Relaxed structures from a DFT study of H2O2 adsorbed on bare TiN(100)

They can include metastable forms and reference structures, such as a clean host or a free molecule. Learned potentials proposed many of the starting structures, and made any amorphous part.

A slab (H2N52O2Ti52), relaxed in r2SCAN+rVV10 with the first 52 atoms held:
108
Lattice="10.77 0 0 0 10.77 0 0 0 23" pbc="T T F"
N 0 0 5
Ti 2.071 0.414 5
N 4.142 0.828 5
Ti 6.213 1.243 5
N 8.285 1.657 5
Ti 10.356 2.071 5
N 1.657 2.485 5
Ti 3.728 2.9 5
N 5.799 3.314 5
Ti 7.87 3.728 5
N 9.941 4.142 5
Ti 1.243 4.557 5
N 3.314 4.971 5
Ti 5.385 5.385 5
N 7.456 5.799 5
Ti 9.527 6.213 5
N 0.828 6.628 5
Ti 2.9 7.042 5
N 4.971 7.456 5
Ti 7.042 7.87 5
N 9.113 8.285 5
Ti 0.414 8.699 5
N 2.485 9.113 5
Ti 4.557 9.527 5
N 6.628 9.941 5
Ti 8.699 10.356 5
Ti 0 0 7.112
N 2.071 0.414 7.112
Ti 4.142 0.828 7.112
N 6.213 1.243 7.112
Ti 8.285 1.657 7.112
N 10.356 2.071 7.112
Ti 1.657 2.485 7.112
N 3.728 2.9 7.112
Ti 5.799 3.314 7.112
N 7.87 3.728 7.112
Ti 9.941 4.142 7.112
N 1.243 4.557 7.112
Ti 3.314 4.971 7.112
N 5.385 5.385 7.112
Ti 7.456 5.799 7.112
N 9.527 6.213 7.112
Ti 0.828 6.628 7.112
N 2.9 7.042 7.112
Ti 4.971 7.456 7.112
N 7.042 7.87 7.112
Ti 9.113 8.285 7.112
N 0.414 8.699 7.112
Ti 2.485 9.113 7.112
N 4.557 9.527 7.112
Ti 6.628 9.941 7.112
N 8.699 10.356 7.112
N 0.001 0 9.239
Ti 2.073 0.401 9.225
N 4.142 0.828 9.239
Ti 6.214 1.243 9.219
N 8.284 1.656 9.238
Ti 10.355 2.07 9.221
N 1.657 2.484 9.239
Ti 3.73 2.897 9.218
N 5.799 3.313 9.238
Ti 7.869 3.726 9.219
N 9.942 4.142 9.237
Ti 1.244 4.56 9.219
N 3.313 4.973 9.241
Ti 5.384 5.382 9.219
N 7.456 5.799 9.237
Ti 9.528 6.214 9.221
N 0.829 6.629 9.238
Ti 2.897 7.054 9.231
N 4.97 7.456 9.239
Ti 7.041 7.87 9.218
N 9.115 8.286 9.239
Ti 0.425 8.701 9.239
N 2.485 9.113 9.235
Ti 4.543 9.525 9.229
N 6.625 9.941 9.239
Ti 8.701 10.357 9.219
Ti 10.765 0.018 11.23
Ti 4.143 0.835 11.231
Ti 8.281 1.655 11.229
Ti 1.658 2.487 11.228
Ti 5.799 3.315 11.229
Ti 9.941 4.137 11.228
Ti 3.316 4.963 11.229
Ti 7.46 5.795 11.228
Ti 0.825 6.608 11.227
Ti 4.984 7.449 11.225
Ti 9.09 8.283 11.225
Ti 6.622 9.944 11.228
Ti 2.508 9.134 11.284
N 2.069 0.425 11.369
N 6.215 1.244 11.379
N 10.354 2.072 11.381
N 3.73 2.901 11.382
N 7.87 3.727 11.381
N 1.242 4.556 11.382
N 5.387 5.382 11.381
N 9.526 6.211 11.381
N 2.904 7.03 11.39
N 7.042 7.868 11.382
N 0.4 8.697 11.404
N 4.567 9.53 11.382
N 8.696 10.357 11.381
H 0.647 8.751 13.195
O 2.481 9.001 13.542
H 2.84 8.105 13.652
O 1.128 8.831 14.066

A slab (H2N52O2Ti52), relaxed in r2SCAN+rVV10 with the first 52 atoms held:
108
Lattice="10.77 0 0 0 10.77 0 0 0 23" pbc="T T F"
N 0 0 5
Ti 2.071 0.414 5
N 4.142 0.828 5
Ti 6.213 1.243 5
N 8.285 1.657 5
Ti 10.356 2.071 5
N 1.657 2.485 5
Ti 3.728 2.9 5
N 5.799 3.314 5
Ti 7.87 3.728 5
N 9.941 4.142 5
Ti 1.243 4.557 5
N 3.314 4.971 5
Ti 5.385 5.385 5
N 7.456 5.799 5
Ti 9.527 6.213 5
N 0.828 6.628 5
Ti 2.9 7.042 5
N 4.971 7.456 5
Ti 7.042 7.87 5
N 9.113 8.285 5
Ti 0.414 8.699 5
N 2.485 9.113 5
Ti 4.557 9.527 5
N 6.628 9.941 5
Ti 8.699 10.356 5
Ti 0 0 7.112
N 2.071 0.414 7.112
Ti 4.142 0.828 7.112
N 6.213 1.243 7.112
Ti 8.285 1.657 7.112
N 10.356 2.071 7.112
Ti 1.657 2.485 7.112
N 3.728 2.9 7.112
Ti 5.799 3.314 7.112
N 7.87 3.728 7.112
Ti 9.941 4.142 7.112
N 1.243 4.557 7.112
Ti 3.314 4.971 7.112
N 5.385 5.385 7.112
Ti 7.456 5.799 7.112
N 9.527 6.213 7.112
Ti 0.828 6.628 7.112
N 2.9 7.042 7.112
Ti 4.971 7.456 7.112
N 7.042 7.87 7.112
Ti 9.113 8.285 7.112
N 0.414 8.699 7.112
Ti 2.485 9.113 7.112
N 4.557 9.527 7.112
Ti 6.628 9.941 7.112
N 8.699 10.356 7.112
Ti 2.07 0.415 9.221
N 4.142 0.828 9.237
Ti 6.214 1.242 9.221
N 8.286 1.655 9.239
Ti 10.357 2.069 9.219
N 1.656 2.485 9.238
Ti 3.726 2.901 9.219
N 5.799 3.314 9.237
Ti 7.87 3.729 9.218
N 9.941 4.145 9.239
Ti 1.243 4.556 9.219
N 3.313 4.971 9.238
Ti 5.382 5.386 9.219
N 7.456 5.8 9.239
Ti 9.526 6.228 9.229
N 0.828 6.628 9.239
Ti 2.897 7.04 9.218
N 4.973 7.457 9.241
Ti 7.054 7.873 9.231
N 9.113 8.285 9.235
Ti 0.401 8.697 9.225
N 2.483 9.112 9.239
Ti 4.56 9.526 9.22
N 6.629 9.941 9.238
Ti 8.701 10.345 9.239
N 0 10.769 9.239
Ti 0.018 0.005 11.23
Ti 4.137 0.829 11.228
Ti 8.283 1.68 11.225
Ti 1.655 2.489 11.229
Ti 5.795 3.31 11.228
Ti 9.944 4.148 11.228
Ti 3.315 4.971 11.229
Ti 7.449 5.786 11.225
Ti 0.835 6.627 11.231
Ti 4.963 7.454 11.229
Ti 2.487 9.112 11.228
Ti 6.608 9.944 11.227
Ti 9.134 8.262 11.285
N 2.072 0.416 11.381
N 6.211 1.244 11.381
N 10.357 2.074 11.381
N 3.727 2.9 11.381
N 7.868 3.728 11.382
N 1.244 4.555 11.379
N 5.382 5.383 11.381
N 9.53 6.203 11.382
N 2.901 7.04 11.382
N 7.03 7.866 11.39
N 0.425 8.701 11.369
N 4.556 9.528 11.382
N 8.697 10.37 11.403
H 8.745 10.123 13.193
O 8.999 8.289 13.542
H 8.103 7.927 13.649
O 8.82 9.642 14.065

A slab (H2N52O2Ti52), relaxed in r2SCAN+rVV10 with the first 52 atoms held:
108
Lattice="10.77 0 0 0 10.77 0 0 0 23" pbc="T T F"
N 0 0 5
Ti 2.071 0.414 5
N 4.142 0.828 5
Ti 6.213 1.243 5
N 8.285 1.657 5
Ti 10.356 2.071 5
N 1.657 2.485 5
Ti 3.728 2.9 5
N 5.799 3.314 5
Ti 7.87 3.728 5
N 9.941 4.142 5
Ti 1.243 4.557 5
N 3.314 4.971 5
Ti 5.385 5.385 5
N 7.456 5.799 5
Ti 9.527 6.213 5
N 0.828 6.628 5
Ti 2.9 7.042 5
N 4.971 7.456 5
Ti 7.042 7.87 5
N 9.113 8.285 5
Ti 0.414 8.699 5
N 2.485 9.113 5
Ti 4.557 9.527 5
N 6.628 9.941 5
Ti 8.699 10.356 5
Ti 0 0 7.112
N 2.071 0.414 7.112
Ti 4.142 0.828 7.112
N 6.213 1.243 7.112
Ti 8.285 1.657 7.112
N 10.356 2.071 7.112
Ti 1.657 2.485 7.112
N 3.728 2.9 7.112
Ti 5.799 3.314 7.112
N 7.87 3.728 7.112
Ti 9.941 4.142 7.112
N 1.243 4.557 7.112
Ti 3.314 4.971 7.112
N 5.385 5.385 7.112
Ti 7.456 5.799 7.112
N 9.527 6.213 7.112
Ti 0.828 6.628 7.112
N 2.9 7.042 7.112
Ti 4.971 7.456 7.112
N 7.042 7.87 7.112
Ti 9.113 8.285 7.112
N 0.414 8.699 7.112
Ti 2.485 9.113 7.112
N 4.557 9.527 7.112
Ti 6.628 9.941 7.112
N 8.699 10.356 7.112
Ti 2.076 0.413 9.222
N 4.145 0.827 9.237
Ti 6.219 1.215 9.227
N 8.285 1.648 9.242
Ti 10.356 2.064 9.224
N 1.657 2.483 9.236
Ti 3.73 2.903 9.224
N 5.802 3.31 9.24
Ti 7.87 3.73 9.221
N 9.939 4.147 9.241
Ti 1.241 4.553 9.225
N 3.314 4.973 9.236
Ti 5.385 5.391 9.225
N 7.456 5.807 9.241
Ti 9.522 6.243 9.219
N 0.827 6.628 9.238
Ti 2.894 7.042 9.222
N 4.979 7.46 9.243
Ti 7.07 7.903 9.225
Ti 0.378 8.691 9.214
N 2.484 9.112 9.243
Ti 4.588 9.532 9.214
Ti 8.68 10.32 9.22
N 10.764 10.766 9.241
N 9.114 8.283 9.261
N 6.628 9.941 9.27
Ti 4.139 0.826 11.225
Ti 8.285 1.663 11.226
Ti 1.655 2.483 11.229
Ti 5.801 3.324 11.226
Ti 9.94 4.13 11.226
Ti 3.316 4.973 11.23
Ti 7.459 5.798 11.227
Ti 0.828 6.629 11.228
Ti 4.962 7.456 11.228
Ti 2.486 9.112 11.22
Ti 0.005 10.769 11.225
N 9.532 6.204 11.345
N 7.036 7.86 11.324
N 0.424 8.699 11.345
N 4.541 9.523 11.339
N 8.71 10.367 11.309
N 2.074 0.412 11.379
N 6.211 1.253 11.365
N 10.357 2.069 11.381
N 3.728 2.901 11.38
N 7.872 3.729 11.381
N 1.242 4.555 11.379
N 5.384 5.386 11.38
N 2.897 7.043 11.379
Ti 6.625 9.939 11.518
Ti 9.12 8.282 11.605
O 9.027 8.354 13.42
O 6.692 9.867 13.416
H 8.255 8.862 13.742
H 6.353 10.577 13.965

A slab (H2N52O2Ti52), relaxed in rev-vdW-DF2 with the first 52 atoms held:
108
Lattice="10.7851 0 0 0 10.7851 0 0 0 23.0322" pbc="T T F"
N 0 0 5.007
Ti 2.074 0.415 5.007
N 4.148 0.829 5.007
Ti 6.222 1.245 5.007
N 8.297 1.659 5.007
Ti 10.37 2.074 5.007
N 1.659 2.489 5.007
Ti 3.733 2.904 5.007
N 5.807 3.319 5.007
Ti 7.881 3.733 5.007
N 9.955 4.148 5.007
Ti 1.245 4.563 5.007
N 3.319 4.978 5.007
Ti 5.393 5.393 5.007
N 7.466 5.807 5.007
Ti 9.54 6.222 5.007
N 0.829 6.637 5.007
Ti 2.904 7.052 5.007
N 4.978 7.466 5.007
Ti 7.052 7.881 5.007
N 9.126 8.297 5.007
Ti 0.415 8.711 5.007
N 2.489 9.126 5.007
Ti 4.563 9.54 5.007
N 6.637 9.955 5.007
Ti 8.711 10.37 5.007
Ti 0 0 7.122
N 2.074 0.415 7.122
Ti 4.148 0.829 7.122
N 6.222 1.245 7.122
Ti 8.297 1.659 7.122
N 10.37 2.074 7.122
Ti 1.659 2.489 7.122
N 3.733 2.904 7.122
Ti 5.807 3.319 7.122
N 7.881 3.733 7.122
Ti 9.955 4.148 7.122
N 1.245 4.563 7.122
Ti 3.319 4.978 7.122
N 5.393 5.393 7.122
Ti 7.466 5.807 7.122
N 9.54 6.222 7.122
Ti 0.829 6.637 7.122
N 2.904 7.052 7.122
Ti 4.978 7.466 7.122
N 7.052 7.881 7.122
Ti 9.126 8.297 7.122
N 0.415 8.711 7.122
Ti 2.489 9.126 7.122
N 4.563 9.54 7.122
Ti 6.637 9.955 7.122
N 8.711 10.37 7.122
Ti 2.075 0.414 9.23
Ti 6.222 1.245 9.228
Ti 10.37 2.071 9.228
Ti 3.735 2.903 9.228
Ti 7.88 3.734 9.227
Ti 1.244 4.563 9.23
Ti 5.392 5.391 9.227
Ti 9.538 6.235 9.24
Ti 2.901 7.052 9.228
Ti 7.066 7.883 9.238
N 9.126 8.297 9.247
Ti 0.404 8.709 9.248
Ti 4.564 9.541 9.227
Ti 8.714 10.358 9.235
N 0 0 9.252
N 4.148 0.829 9.251
N 8.296 1.656 9.252
N 1.659 2.489 9.251
N 5.808 3.318 9.251
N 9.954 4.15 9.254
N 3.318 4.978 9.251
N 7.467 5.808 9.252
N 0.828 6.637 9.252
N 4.98 7.467 9.252
N 2.487 9.125 9.252
N 6.637 9.955 9.252
Ti 0 0.02 11.244
Ti 4.147 0.832 11.243
Ti 8.294 1.657 11.242
Ti 1.661 2.493 11.243
Ti 5.807 3.316 11.243
Ti 9.954 4.138 11.244
Ti 3.323 4.978 11.243
Ti 7.46 5.798 11.24
Ti 0.837 6.619 11.241
Ti 4.981 7.466 11.243
Ti 2.509 9.128 11.24
Ti 6.629 9.959 11.245
Ti 9.098 8.308 11.298
N 2.077 0.417 11.395
N 6.221 1.246 11.393
N 10.37 2.075 11.397
N 3.734 2.904 11.395
N 7.879 3.731 11.394
N 1.246 4.561 11.396
N 5.392 5.39 11.394
N 9.541 6.21 11.403
N 2.905 7.051 11.395
N 7.041 7.878 11.396
N 0.428 8.715 11.419
N 4.562 9.542 11.396
N 8.708 10.38 11.383
H 0.186 8.666 13.232
O 9.156 8.195 13.565
H 9.16 7.219 13.685
O 10.488 8.549 14.11

A slab (H2N52O2Ti52), relaxed in vdW-DF2 with the first 52 atoms held:
108
Lattice="11.0371 0 0 0 11.0371 0 0 0 23.5704" pbc="T T F"
N 0 0 5.124
Ti 2.122 0.424 5.124
N 4.245 0.849 5.124
Ti 6.367 1.274 5.124
N 8.491 1.698 5.124
Ti 10.613 2.122 5.124
N 1.698 2.547 5.124
Ti 3.821 2.972 5.124
N 5.943 3.396 5.124
Ti 8.065 3.821 5.124
N 10.188 4.245 5.124
Ti 1.274 4.67 5.124
N 3.396 5.094 5.124
Ti 5.519 5.519 5.124
N 7.641 5.943 5.124
Ti 9.763 6.367 5.124
N 0.849 6.792 5.124
Ti 2.972 7.217 5.124
N 5.094 7.641 5.124
Ti 7.217 8.065 5.124
N 9.339 8.491 5.124
Ti 0.424 8.915 5.124
N 2.547 9.339 5.124
Ti 4.67 9.763 5.124
N 6.792 10.188 5.124
Ti 8.915 10.613 5.124
Ti 0 0 7.288
N 2.122 0.424 7.288
Ti 4.245 0.849 7.288
N 6.367 1.274 7.288
Ti 8.491 1.698 7.288
N 10.613 2.122 7.288
Ti 1.698 2.547 7.288
N 3.821 2.972 7.288
Ti 5.943 3.396 7.288
N 8.065 3.821 7.288
Ti 10.188 4.245 7.288
N 1.274 4.67 7.288
Ti 3.396 5.094 7.288
N 5.519 5.519 7.288
Ti 7.641 5.943 7.288
N 9.763 6.367 7.288
Ti 0.849 6.792 7.288
N 2.972 7.217 7.288
Ti 5.094 7.641 7.288
N 7.217 8.065 7.288
Ti 9.339 8.491 7.288
N 0.424 8.915 7.288
Ti 2.547 9.339 7.288
N 4.67 9.763 7.288
Ti 6.792 10.188 7.288
N 8.915 10.613 7.288
Ti 6.377 1.274 9.449
Ti 10.619 2.078 9.447
Ti 8.067 3.828 9.448
Ti 1.272 4.663 9.447
Ti 9.755 6.416 9.444
Ti 2.962 7.217 9.449
Ti 7.255 8.072 9.45
Ti 4.671 9.763 9.447
N 0 -0.001 9.497
Ti 2.085 0.416 9.456
N 4.241 0.845 9.481
N 8.494 1.69 9.484
N 1.697 2.544 9.477
Ti 3.825 2.969 9.45
N 5.946 3.396 9.476
N 10.188 4.245 9.485
N 3.393 5.094 9.476
Ti 5.515 5.521 9.451
N 7.642 5.945 9.478
N 0.845 6.798 9.481
N 5.098 7.645 9.482
N 9.338 8.489 9.481
Ti 0.377 8.943 9.46
N 2.538 9.338 9.484
N 6.8 10.189 9.482
Ti 8.958 10.576 9.462
Ti 4.259 0.847 11.509
Ti 8.488 1.707 11.51
Ti 1.698 2.551 11.507
Ti 5.945 3.395 11.513
Ti 10.188 4.244 11.502
Ti 3.394 5.096 11.512
Ti 7.643 5.946 11.511
Ti 0.847 6.786 11.507
Ti 5.079 7.641 11.509
Ti 2.554 9.341 11.509
Ti 6.791 10.181 11.508
N 2.131 0.428 11.631
N 6.368 1.274 11.649
N 10.61 2.135 11.617
N 3.822 2.972 11.648
N 8.067 3.822 11.647
N 1.271 4.669 11.648
N 5.517 5.52 11.647
N 9.764 6.361 11.618
N 2.971 7.216 11.649
N 7.212 8.061 11.617
N 0.429 8.907 11.591
N 4.67 9.762 11.649
N 8.907 10.612 11.6
Ti 0.001 0.005 11.858
Ti 9.336 8.482 11.939
O 9.389 8.554 13.792
O 10.981 10.975 13.78
H 9.883 9.305 14.183
H 0.519 0.448 14.367

A slab (H2N52O2Ti52), relaxed in RPBE with the first 52 atoms held:
108
Lattice="10.896 0 0 0 10.896 0 0 0 23.2691" pbc="T T F"
N 0 0 5.058
Ti 2.095 0.419 5.058
N 4.191 0.838 5.058
Ti 6.286 1.258 5.058
N 8.382 1.676 5.058
Ti 10.477 2.095 5.058
N 1.676 2.514 5.058
Ti 3.772 2.934 5.058
N 5.867 3.353 5.058
Ti 7.962 3.772 5.058
N 10.057 4.191 5.058
Ti 1.258 4.61 5.058
N 3.353 5.029 5.058
Ti 5.448 5.448 5.058
N 7.543 5.867 5.058
Ti 9.639 6.286 5.058
N 0.838 6.706 5.058
Ti 2.934 7.124 5.058
N 5.029 7.543 5.058
Ti 7.124 7.962 5.058
N 9.22 8.382 5.058
Ti 0.419 8.801 5.058
N 2.514 9.22 5.058
Ti 4.61 9.639 5.058
N 6.706 10.057 5.058
Ti 8.801 10.477 5.058
Ti 0 0 7.195
N 2.095 0.419 7.195
Ti 4.191 0.838 7.195
N 6.286 1.258 7.195
Ti 8.382 1.676 7.195
N 10.477 2.095 7.195
Ti 1.676 2.514 7.195
N 3.772 2.934 7.195
Ti 5.867 3.353 7.195
N 7.962 3.772 7.195
Ti 10.057 4.191 7.195
N 1.258 4.61 7.195
Ti 3.353 5.029 7.195
N 5.448 5.448 7.195
Ti 7.543 5.867 7.195
N 9.639 6.286 7.195
Ti 0.838 6.706 7.195
N 2.934 7.124 7.195
Ti 5.029 7.543 7.195
N 7.124 7.962 7.195
Ti 9.22 8.382 7.195
N 0.419 8.801 7.195
Ti 2.514 9.22 7.195
N 4.61 9.639 7.195
Ti 6.706 10.057 7.195
N 8.801 10.477 7.195
N 0 -0.001 9.346
Ti 2.096 0.418 9.329
N 4.191 0.838 9.343
Ti 6.286 1.258 9.326
N 8.382 1.674 9.344
Ti 10.477 2.092 9.327
N 1.676 2.515 9.344
Ti 3.773 2.933 9.326
N 5.868 3.352 9.343
Ti 7.961 3.773 9.325
N 10.057 4.192 9.345
Ti 1.257 4.611 9.329
N 3.353 5.03 9.343
Ti 5.448 5.447 9.326
N 7.544 5.868 9.345
Ti 9.637 6.299 9.34
N 0.836 6.705 9.345
Ti 2.93 7.125 9.328
N 5.032 7.544 9.344
Ti 7.138 7.965 9.337
N 9.22 8.382 9.349
Ti 0.408 8.799 9.348
N 2.513 9.219 9.345
Ti 4.611 9.639 9.326
N 6.706 10.058 9.345
Ti 8.804 10.464 9.334
Ti 4.189 0.841 11.35
Ti 8.379 1.674 11.348
Ti 1.679 2.52 11.35
Ti 5.867 3.349 11.35
Ti 10.056 4.181 11.349
Ti 3.358 5.03 11.349
Ti 7.537 5.856 11.347
Ti 0.846 6.686 11.349
Ti 5.033 7.543 11.349
Ti 2.535 9.222 11.348
Ti 0.002 0.022 11.351
Ti 9.193 8.391 11.411
Ti 6.696 10.062 11.352
N 2.099 0.422 11.518
N 6.285 1.259 11.518
N 10.477 2.096 11.521
N 3.773 2.934 11.519
N 7.96 3.77 11.52
N 1.259 4.609 11.521
N 5.448 5.445 11.519
N 9.639 6.272 11.526
N 2.936 7.123 11.519
N 7.113 7.959 11.52
N 4.609 9.64 11.521
N 8.796 10.488 11.504
N 0.433 8.805 11.551
H 0.18 8.761 13.441
O 9.265 8.309 13.813
H 9.266 7.341 13.958
O 10.615 8.659 14.325

A slab (H2N52O2Ti52), relaxed in rev-vdW-DF2 with the first 52 atoms held:
108
Lattice="10.7851 0 0 0 10.7851 0 0 0 23.0322" pbc="T T F"
N 0 0 5.007
Ti 2.074 0.415 5.007
N 4.148 0.829 5.007
Ti 6.222 1.245 5.007
N 8.297 1.659 5.007
Ti 10.37 2.074 5.007
N 1.659 2.489 5.007
Ti 3.733 2.904 5.007
N 5.807 3.319 5.007
Ti 7.881 3.733 5.007
N 9.955 4.148 5.007
Ti 1.245 4.563 5.007
N 3.319 4.978 5.007
Ti 5.393 5.393 5.007
N 7.466 5.807 5.007
Ti 9.54 6.222 5.007
N 0.829 6.637 5.007
Ti 2.904 7.052 5.007
N 4.978 7.466 5.007
Ti 7.052 7.881 5.007
N 9.126 8.297 5.007
Ti 0.415 8.711 5.007
N 2.489 9.126 5.007
Ti 4.563 9.54 5.007
N 6.637 9.955 5.007
Ti 8.711 10.37 5.007
Ti 0 0 7.122
N 2.074 0.415 7.122
Ti 4.148 0.829 7.122
N 6.222 1.245 7.122
Ti 8.297 1.659 7.122
N 10.37 2.074 7.122
Ti 1.659 2.489 7.122
N 3.733 2.904 7.122
Ti 5.807 3.319 7.122
N 7.881 3.733 7.122
Ti 9.955 4.148 7.122
N 1.245 4.563 7.122
Ti 3.319 4.978 7.122
N 5.393 5.393 7.122
Ti 7.466 5.807 7.122
N 9.54 6.222 7.122
Ti 0.829 6.637 7.122
N 2.904 7.052 7.122
Ti 4.978 7.466 7.122
N 7.052 7.881 7.122
Ti 9.126 8.297 7.122
N 0.415 8.711 7.122
Ti 2.489 9.126 7.122
N 4.563 9.54 7.122
Ti 6.637 9.955 7.122
N 8.711 10.37 7.122
Ti 2.079 0.415 9.23
Ti 6.228 1.216 9.236
Ti 10.371 2.068 9.232
N 1.659 2.487 9.249
Ti 3.735 2.907 9.232
Ti 7.881 3.735 9.229
Ti 1.244 4.56 9.233
N 3.319 4.979 9.249
Ti 5.392 5.398 9.232
Ti 9.536 6.252 9.227
Ti 2.899 7.051 9.23
Ti 7.079 7.915 9.235
Ti 0.379 8.703 9.223
Ti 4.593 9.545 9.224
Ti 8.692 10.334 9.23
N 4.151 0.829 9.251
N 8.297 1.651 9.255
N 5.81 3.314 9.253
N 9.953 4.153 9.254
N 7.466 5.815 9.254
N 0.828 6.637 9.252
N 4.985 7.47 9.256
N 9.127 8.295 9.276
N 2.488 9.125 9.255
N 6.638 9.955 9.283
N 10.78 10.782 9.253
Ti 0.006 0 11.238
Ti 4.144 0.828 11.239
Ti 8.298 1.666 11.239
Ti 1.657 2.487 11.243
Ti 5.809 3.327 11.24
Ti 9.954 4.138 11.24
Ti 3.321 4.979 11.244
Ti 7.468 5.805 11.24
Ti 0.831 6.637 11.242
Ti 4.969 7.466 11.242
Ti 2.489 9.125 11.233
N 7.045 7.87 11.339
N 8.723 10.383 11.324
N 2.076 0.412 11.393
N 6.219 1.255 11.38
N 10.372 2.072 11.394
N 3.733 2.905 11.394
N 7.883 3.734 11.394
N 1.244 4.561 11.393
N 5.392 5.394 11.393
N 9.546 6.213 11.361
N 2.901 7.052 11.392
N 0.424 8.711 11.36
N 4.547 9.537 11.353
Ti 6.633 9.955 11.525
Ti 9.135 8.292 11.618
O 9.026 8.375 13.439
O 6.706 9.88 13.436
H 8.243 8.891 13.761
H 6.382 10.594 14.006

A slab (H2N52O2Ti52), relaxed in vdW-DF2 with the first 52 atoms held:
108
Lattice="11.0371 0 0 0 11.0371 0 0 0 23.5704" pbc="T T F"
N 0 0 5.124
Ti 2.122 0.424 5.124
N 4.245 0.849 5.124
Ti 6.367 1.274 5.124
N 8.491 1.698 5.124
Ti 10.613 2.122 5.124
N 1.698 2.547 5.124
Ti 3.821 2.972 5.124
N 5.943 3.396 5.124
Ti 8.065 3.821 5.124
N 10.188 4.245 5.124
Ti 1.274 4.67 5.124
N 3.396 5.094 5.124
Ti 5.519 5.519 5.124
N 7.641 5.943 5.124
Ti 9.763 6.367 5.124
N 0.849 6.792 5.124
Ti 2.972 7.217 5.124
N 5.094 7.641 5.124
Ti 7.217 8.065 5.124
N 9.339 8.491 5.124
Ti 0.424 8.915 5.124
N 2.547 9.339 5.124
Ti 4.67 9.763 5.124
N 6.792 10.188 5.124
Ti 8.915 10.613 5.124
Ti 0 0 7.288
N 2.122 0.424 7.288
Ti 4.245 0.849 7.288
N 6.367 1.274 7.288
Ti 8.491 1.698 7.288
N 10.613 2.122 7.288
Ti 1.698 2.547 7.288
N 3.821 2.972 7.288
Ti 5.943 3.396 7.288
N 8.065 3.821 7.288
Ti 10.188 4.245 7.288
N 1.274 4.67 7.288
Ti 3.396 5.094 7.288
N 5.519 5.519 7.288
Ti 7.641 5.943 7.288
N 9.763 6.367 7.288
Ti 0.849 6.792 7.288
N 2.972 7.217 7.288
Ti 5.094 7.641 7.288
N 7.217 8.065 7.288
Ti 9.339 8.491 7.288
N 0.424 8.915 7.288
Ti 2.547 9.339 7.288
N 4.67 9.763 7.288
Ti 6.792 10.188 7.288
N 8.915 10.613 7.288
Ti 2.129 0.422 9.447
Ti 10.612 2.113 9.449
Ti 8.066 3.822 9.447
Ti 5.518 5.528 9.45
Ti 9.757 6.406 9.449
Ti 2.964 7.218 9.448
Ti 0.376 8.906 9.444
Ti 4.715 9.77 9.447
N 4.248 0.848 9.477
Ti 6.376 1.236 9.455
N 8.491 1.689 9.484
N 1.698 2.544 9.476
Ti 3.823 2.976 9.45
N 5.947 3.392 9.481
N 10.185 4.249 9.482
Ti 1.271 4.666 9.451
N 3.396 5.097 9.476
N 7.64 5.951 9.482
N 0.847 6.793 9.478
N 5.102 7.645 9.484
Ti 7.253 8.109 9.462
N 9.34 8.489 9.481
N 2.547 9.339 9.485
N 6.793 10.188 9.497
Ti 8.886 10.566 9.46
N 11.031 11.033 9.481
Ti 4.242 0.85 11.506
Ti 8.487 1.705 11.51
Ti 1.696 2.545 11.512
Ti 5.944 3.41 11.509
Ti 10.188 4.23 11.509
Ti 3.397 5.096 11.513
Ti 7.648 5.942 11.508
Ti 0.846 6.794 11.511
Ti 5.086 7.639 11.51
Ti 2.549 9.339 11.502
Ti 0.006 11.035 11.507
N 2.123 0.422 11.648
N 6.364 1.282 11.63
N 10.614 2.122 11.649
N 3.82 2.973 11.648
N 8.067 3.821 11.65
N 1.272 4.668 11.647
N 5.518 5.519 11.649
N 9.768 6.362 11.617
N 2.97 7.218 11.647
N 7.218 8.058 11.6
N 0.431 8.915 11.617
N 4.657 9.761 11.618
N 8.922 10.617 11.593
Ti 9.346 8.487 11.939
Ti 6.787 10.189 11.86
O 9.277 8.538 13.792
O 6.855 10.132 13.782
H 8.528 9.034 14.185
H 6.321 10.681 14.372
